Relaxed surfaces of Ag2Ga2TeS3 (C2)

Miller indices refer to the conventional cell with roughly a = 12.3 Å, b = 5.8 Å, c = 6.0 Å, beta = 117.0°. A slab's termination, or an adsorbate's site, needn't be the most stable one. Unless it was free, the lattice is the bulk crystal's, which may come from another functional.

A (001) slab (6 Ag, 6 Ga, 9 S and 3 Te atoms), relaxed in r2SCAN+rVV10 with the first 10 atoms held:
24
Lattice="5.756 0 0 2.878 6.0213 0 0 0 29.5128" pbc="T T F"
Ag 5.777 4.885 11.623
S 1.233 0.596 12.545
Ga 2.631 2.341 13.054
S 7.166 4.19 13.631
Ga 5.509 0.018 14.209
S 4.111 1.763 14.717
Ag 5.777 3.495 15.64
Te 4.067 5.587 16.304
Ag 2.899 1.657 16.968
S 6.989 3.389 17.89
S 4.172 3.928 7.28
S 1.419 1.525 8.083
Ga 5.224 5.536 8.329
Ga 2.668 3.286 8.826
S 7.114 5.13 9.454
Ag 5.993 0.894 10.213
Te 4.058 2.79 10.962
Ga 2.615 5.133 18.376
S 4.32 1.001 18.952
Ga 5.616 2.79 19.66
S 4.214 4.645 19.968
Ag 2.457 0.865 20.59
Ag 2.665 3.614 21.442
Te 6.338 2.202 22.075

A (101) slab (12 Ag, 12 Ga, 18 S and 6 Te atoms), relaxed in r2SCAN+rVV10:
48
Lattice="5.756 0 0 0 15.7696 0 0 0 24.9973" pbc="T T F"
Te 3.737 4.622 6.868
S 4.153 0.334 6.954
S 4.447 12.336 7.226
Ag 5.21 2.483 7.744
S 4.121 8.744 7.748
Ga 5.136 14.415 7.831
Ag 5.343 6.443 7.985
Ga 5.271 10.553 8.294
Ag 3.1 1.014 9.164
Ga 2.75 4.71 9.203
S 1.312 2.873 9.428
Ag 3.107 12.423 9.38
Ga 2.684 8.542 9.519
S 1.403 10.507 9.469
Te 1.327 14.575 9.463
S 1.464 6.638 9.567
S 4.165 4.683 11.066
Ga 5.614 2.929 11.191
S 4.391 0.978 11.41
Ag 5.725 10.953 11.574
S 4.221 13.025 11.627
Ga 5.639 14.848 11.598
Te 4.135 8.718 11.662
Ag 0.201 6.514 11.795
Ag 3.079 5.581 13.202
Te 1.257 3.377 13.335
Ag 2.847 1.142 13.423
Ga 2.761 13.016 13.399
S 1.343 14.839 13.37
S 1.513 11.117 13.588
Ga 2.736 9.166 13.806
S 1.287 7.411 13.932
S 4.342 5.457 15.431
S 4.281 1.588 15.528
Ga 5.562 3.553 15.479
Te 4.205 13.289 15.534
S 4.19 9.222 15.57
Ag 0.229 15.441 15.617
Ga 5.628 7.384 15.794
Ag 0.222 11.081 15.834
Ga 2.393 1.541 16.704
Ag 2.465 5.652 17.012
S 1.243 3.351 17.25
Ga 2.258 13.449 17.166
Ag 2.332 9.612 17.253
S 1.569 15.528 17.771
S 1.275 11.761 18.043
Te 0.859 7.472 18.129

A (20-1) slab (6 Ag, 6 Ga, 9 S and 3 Te atoms), relaxed in r2SCAN+rVV10 with the first 8 atoms held:
24
Lattice="5.756 0 0 2.878 6.2441 0 0 0 28.7903" pbc="T T F"
Ag 5.777 3.644 12.354
S 1.41 1.566 12.798
Ag 2.899 5.731 13.241
S 4.111 3.75 14.314
Ga 2.631 2.027 14.679
Te 4.067 0 15.375
Ga 5.509 4.217 16.071
S 1.233 2.494 16.436
S 7.596 4.685 7.363
Ag 5.651 5.874 7.917
Ag 6.123 3.011 8.421
S 1.138 0.707 9.229
Ga 2.548 5.147 9.44
Te 4.054 3.147 10.204
Ga 2.657 1.095 10.934
S 6.995 5.611 11.289
Ag 5.782 0.474 17.519
S 4.352 4.695 17.975
Ag 2.57 2.94 18.541
S 3.985 0.882 19.295
Ga 5.558 5.257 19.865
Ga 5.847 1.209 20.472
Te 7.029 3.41 20.922
S 4.019 5.783 21.423

A (11-1) slab (6 Ag, 6 Ga, 9 S and 3 Te atoms), relaxed in r2SCAN+rVV10 with the first 8 atoms held:
24
Lattice="6.6738 0 0 -1.6712 6.6692 0 0 0 25.0805" pbc="T T F"
Ga 4.025 2.73 11.42
Te 4.236 5.301 11.362
S 1.83 2.085 11.522
Ag 0.187 6.216 11.478
S 5.185 2.046 13.285
Ga 0.688 2.758 13.389
S 0.805 5.039 13.664
Ag 3.086 6.23 13.718
Te 1.621 2.077 6.568
S 4.285 5.633 7.407
Ag 3.723 3.188 7.847
Ga -0.401 6.626 7.83
Ag 0.909 2.685 9.163
S 0.989 5.443 9.161
Ga 3.119 6.299 9.235
S 5.042 1.897 9.546
Te 1.759 1.706 15.469
Ga -0.217 5.81 15.576
S 4.286 5.053 15.718
Ag 4.453 2.356 15.762
Ga 2.944 6.246 17.084
Ag 0.163 2.845 17.371
S 0.926 5.272 17.478
S 4.929 1.464 18.105

A (110) slab (6 Ag, 6 Ga, 9 S and 3 Te atoms), relaxed in r2SCAN+rVV10 with the first 10 atoms held:
24
Lattice="6.031 0 0 -2.789 6.0631 0 0 0 28.828" pbc="T T F"
Te 3.242 1.4 11.496
Ag 2.01 5.291 12.266
S 0.065 3.716 12.794
Ag 1.685 1.95 13.734
S -2.562 5.992 14.223
Ga -1.194 4.206 14.647
S 3.63 2.374 15.34
Ga 4.889 0.557 15.949
Te 0.453 4.731 16.562
Ag 2.01 2.559 17.332
S 2.687 0.259 7.57
Ag 4.553 1.629 8.038
Ag 1.568 4.942 8.883
S 0.331 2.693 9.162
Ga 1.688 0.807 9.483
S 3.644 5.081 10.246
Ga -1.122 3.266 10.866
S 0.055 0.983 17.864
Ag -1.063 5.366 18.82
S 3.561 3.25 19.243
Ga 4.855 1.365 19.772
Ga 1.694 3.661 20.392
S 0.784 5.692 20.53
Te 0.481 1.873 21.678
